Relaxed point defects in Cu3Ni9Ge4Si2 (P-62m)

Each is one defect in a periodic cell, named by the atoms that it adds and removes. Nearby atoms may have rearranged, and its site needn't be the most stable one. Unless it was free, the lattice is the bulk crystal's, which may come from another functional.

One interstitial H atom (Cu9Ge12HNi27Si6), relaxed in r2SCAN with the lattice free:
55
Lattice="-3.2964 5.7193 5.5459 -3.2964 -5.7198 5.5464 0.0104 -0.0008 16.6446" pbc="T T T"
Ni -0.965 1.629 2.785
Ni -2.405 -0.032 4.183
Ni -2.086 3.615 4.172
Cu -0.92 1.598 5.542
Ni -2.114 -3.638 6.922
Ni -2.366 0.006 6.919
Ni -2.093 3.609 6.926
H -3.902 -0.428 6.985
Si -3.294 5.693 7.06
Ni -4.641 -0.038 8.322
Ni -0.947 1.65 8.321
Ge -3.275 1.904 8.343
Ni -4.26 4.027 8.323
Ge -3.262 -1.993 8.412
Si -3.286 5.685 9.599
Ni -2.399 -0.033 9.732
Ni -5.368 2.024 9.697
Ni -2.086 3.613 9.729
Ge -3.289 -1.928 11.138
Cu -4.733 -0.025 11.102
Cu -0.927 1.594 11.088
Ge -3.294 1.879 11.109
Cu -4.222 4.076 11.105
Ni -2.396 -0.021 12.473
Ni -2.086 3.606 12.468
Si -0.005 -0.02 12.595
Ge -3.287 -1.93 13.882
Ni -4.661 -0.023 13.859
Ni -0.955 1.648 13.871
Ge -3.29 1.882 13.872
Ni -4.248 4.024 13.857
Si -3.303 5.692 15.128
Ni -2.399 -0.031 15.268
Ni -5.363 2.035 15.29
Ni -2.087 3.606 15.274
Ge -3.282 -1.936 16.639
Cu -4.708 -0.033 16.645
Cu -0.919 1.566 16.64
Ge -3.281 1.876 16.646
Cu -4.217 4.075 16.643
Ni -2.391 -0.027 18.02
Ni -5.376 2.059 18.017
Ni -2.088 3.588 18.016
Si -6.565 -0.021 18.139
Ge -3.286 -1.934 19.391
Ni -4.657 -0.028 19.415
Ge -3.287 1.876 19.417
Ni -4.246 4.02 19.408
Si -3.29 5.686 20.676
Ni -5.379 2.06 20.82
Ge -3.262 -1.988 22.105
Cu -4.728 -0.027 22.129
Ge -3.276 1.904 22.172
Cu -4.214 4.088 22.19
Ni -5.382 2.06 23.562
